Relaxed structures: Mg0.125Zn0.875O/Mg0.125Cd0.125Zn0.75O on GaN(0001)

Each layer is strained to the substrate's lattice, and an alloy is one quasirandom cell.

Bulk Mg0.125Cd0.125Zn0.75O, strained in its (0001) plane (2 Cd, 2 Mg, 16 O and 12 Zn atoms), relaxed in r2SCAN+rVV10:
32
Lattice="6.364 0 0 -3.182 5.5114 0 0 0 10.8592" pbc="T T T"
O 1.583 1.036 0.543
O 4.789 0.907 0.63
O 0.107 3.628 0.566
O 3.067 3.637 0.554
Mg -0.001 1.847 1.292
Zn 3.191 1.836 1.289
Cd -1.591 4.6 1.444
Zn 1.585 4.601 1.378
O -0.091 1.913 3.241
O 3.286 1.92 3.248
O 1.586 4.603 3.366
O -1.59 4.521 3.579
Zn 4.781 0.946 4.05
Zn 0.032 3.65 4.133
Zn 3.145 3.664 4.13
Cd 1.597 1.036 4.261
O 4.774 0.916 6.035
O 0.012 3.637 6.103
O 3.168 3.64 6.101
O 1.59 0.902 6.394
Zn -1.591 4.518 6.844
Zn 1.589 4.594 6.788
Zn -0.052 1.833 6.888
Zn 3.234 1.834 6.88
O 1.587 4.612 8.744
O -0.041 1.823 8.832
O 3.22 1.823 8.824
O -1.592 4.562 8.813
Zn 1.593 0.917 9.444
Mg 4.768 0.887 9.532
Zn 0.027 3.671 9.488
Zn 3.149 3.668 9.474

A superlattice of the two layers (4 Cd, 7 Mg, 48 O and 37 Zn atoms), relaxed in r2SCAN:
96
Lattice="6.364 0 0 -3.182 5.5114 0 0 0 32.1318" pbc="T T T"
O 4.793 0.919 0.572
O 0.025 3.621 0.648
O 3.171 3.643 0.636
O 1.587 0.912 0.893
Zn -1.578 4.533 1.336
Zn 1.591 4.6 1.317
Mg -0.033 1.819 1.381
Zn 3.233 1.823 1.381
O 3.202 1.832 3.332
O -0.019 1.856 3.316
O -1.575 4.564 3.304
O 1.58 4.589 3.281
Zn 1.577 0.906 3.949
Zn 4.79 0.902 4.016
Mg 0.008 3.674 3.984
Zn 3.18 3.683 3.977
O 1.588 0.914 5.919
O 0.004 3.675 5.926
O 3.179 3.676 5.936
O 4.776 0.91 5.963
Zn 0.008 1.842 6.621
Zn 3.174 1.835 6.61
Zn -1.587 4.591 6.614
Zn 1.587 4.582 6.638
O 0.003 1.838 8.577
O 3.178 1.837 8.567
O -1.59 4.592 8.57
O 1.59 4.588 8.588
Zn 4.769 0.92 9.248
Zn 1.594 0.915 9.258
Zn -0.004 3.676 9.265
Zn 3.186 3.672 9.255
O 1.578 0.923 11.212
O 4.782 0.927 11.2
O -0.006 3.656 11.221
O 3.185 3.673 11.21
Mg -0.006 1.827 11.877
Zn 3.183 1.826 11.881
Zn -1.588 4.599 11.894
Zn 1.585 4.601 11.87
O 3.19 1.836 13.836
O -0.013 1.862 13.82
O 1.578 4.608 13.821
O -1.578 4.603 13.857
Zn 1.576 0.941 14.512
Zn 4.784 0.92 14.533
Mg 0.013 3.685 14.496
Zn 3.172 3.689 14.483
O 0.089 3.63 16.422
O 3.072 3.642 16.426
O 4.787 0.918 16.505
O 1.571 1.045 16.458
Zn 3.191 1.846 17.151
Mg -0.013 1.866 17.162
Zn 1.572 4.597 17.211
Cd -1.592 4.599 17.326
O -0.105 1.923 19.103
O 3.285 1.927 19.112
O 1.578 4.603 19.214
O -1.598 4.532 19.462
Zn 4.773 0.942 19.896
Zn 0.028 3.659 19.987
Zn 3.133 3.672 19.979
Cd 1.588 1.055 20.107
O 4.771 0.911 21.884
O 0.011 3.633 21.958
O 3.162 3.634 21.953
O 1.586 0.898 22.244
Zn 1.588 4.592 22.628
Zn -0.055 1.828 22.727
Zn 3.231 1.827 22.72
Zn -1.596 4.514 22.675
O -1.598 4.56 24.65
O 1.583 4.614 24.585
O -0.047 1.817 24.674
O 3.218 1.818 24.666
Zn 1.589 0.914 25.273
Zn 0.022 3.669 25.307
Zn 3.144 3.666 25.299
Mg 4.764 0.885 25.36
O 1.581 1.035 27.236
O 0.11 3.633 27.248
O 3.064 3.64 27.24
O 4.797 0.913 27.312
Zn 3.195 1.837 27.952
Mg 0.002 1.857 27.962
Cd -1.591 4.594 28.118
Zn 1.585 4.607 28.051
O -0.083 1.93 29.908
O 3.309 1.935 29.914
O 1.599 4.611 30.041
O -1.576 4.521 30.258
Zn 4.794 0.953 30.711
Zn 0.05 3.663 30.811
Zn 3.154 3.673 30.799
Cd 1.616 1.045 30.888

A superlattice of the two layers (3 Cd, 5 Mg, 48 O and 40 Zn atoms), relaxed in r2SCAN:
96
Lattice="6.364 0 0 -3.182 5.5114 0 0 0 32.1318" pbc="T T T"
O 1.581 4.582 0.615
O -0.015 1.846 0.677
O 3.204 1.831 0.674
O -1.577 4.557 0.65
Zn 1.586 0.898 1.295
Mg 0.009 3.672 1.326
Zn 3.177 3.681 1.33
Zn 4.784 0.89 1.355
O 1.589 0.914 3.268
O 4.775 0.909 3.307
O 0.004 3.674 3.272
O 3.178 3.675 3.291
Zn 0.006 1.841 3.974
Zn 3.176 1.833 3.965
Zn -1.585 4.59 3.969
Zn 1.585 4.583 3.991
O 0.001 1.837 5.933
O 3.18 1.836 5.926
O -1.589 4.592 5.928
O 1.589 4.589 5.944
Zn 1.594 0.916 6.618
Zn 4.769 0.919 6.616
Zn -0.003 3.675 6.627
Zn 3.185 3.672 6.614
O 1.581 0.922 8.576
O 4.784 0.925 8.574
O -0.003 3.654 8.585
O 3.184 3.673 8.572
Mg 0.001 1.827 9.249
Zn 1.587 4.596 9.246
Zn 3.182 1.829 9.251
Zn -1.587 4.596 9.257
O 3.183 1.837 11.213
O 0.003 1.856 11.197
O -1.577 4.59 11.219
O 1.58 4.589 11.204
Zn 1.579 0.921 11.897
Zn 4.788 0.916 11.886
Mg 0.006 3.676 11.886
Zn 3.179 3.685 11.884
O 4.776 0.904 13.845
O 0.013 3.684 13.832
O 3.171 3.686 13.845
O 1.59 0.922 13.865
Zn 3.193 1.844 14.518
Zn -0.009 1.851 14.527
Zn -1.586 4.581 14.53
Zn 1.587 4.59 14.577
O -0.099 1.9 16.469
O 3.284 1.899 16.463
O -1.59 4.496 16.475
O 1.59 4.588 16.556
Zn 4.774 0.92 17.232
Zn -0.009 3.677 17.244
Zn 3.19 3.677 17.236
Cd 1.594 0.939 17.366
O 4.772 0.913 19.209
O -0.008 3.657 19.225
O 3.184 3.657 19.219
O 1.587 0.904 19.514
Zn 1.589 4.583 19.912
Zn -0.047 1.847 20.004
Zn 3.224 1.846 19.994
Zn -1.595 4.529 20.001
O 3.214 1.829 21.949
O 1.583 4.613 21.877
O -0.044 1.828 21.959
O -1.598 4.57 21.967
Zn 1.589 0.929 22.575
Mg 4.763 0.893 22.644
Zn 0.025 3.674 22.615
Zn 3.142 3.67 22.607
O 1.577 1.046 24.54
O 4.792 0.919 24.606
O 0.105 3.64 24.558
O 3.063 3.646 24.551
Zn 3.192 1.841 25.265
Mg -0.005 1.862 25.27
Cd -1.594 4.608 25.431
Zn 1.582 4.616 25.358
O -0.091 1.931 27.22
O 3.293 1.932 27.232
O 1.591 4.614 27.356
O -1.588 4.533 27.574
Zn 4.787 0.957 28.026
Zn 0.036 3.665 28.119
Zn 3.147 3.674 28.114
Cd 1.599 1.054 28.229
O 4.776 0.914 30.023
O 0.017 3.64 30.095
O 3.166 3.64 30.09
O 1.592 0.903 30.368
Zn -1.594 4.522 30.814
Zn 1.594 4.597 30.778
Zn -0.048 1.828 30.86
Zn 3.234 1.831 30.856
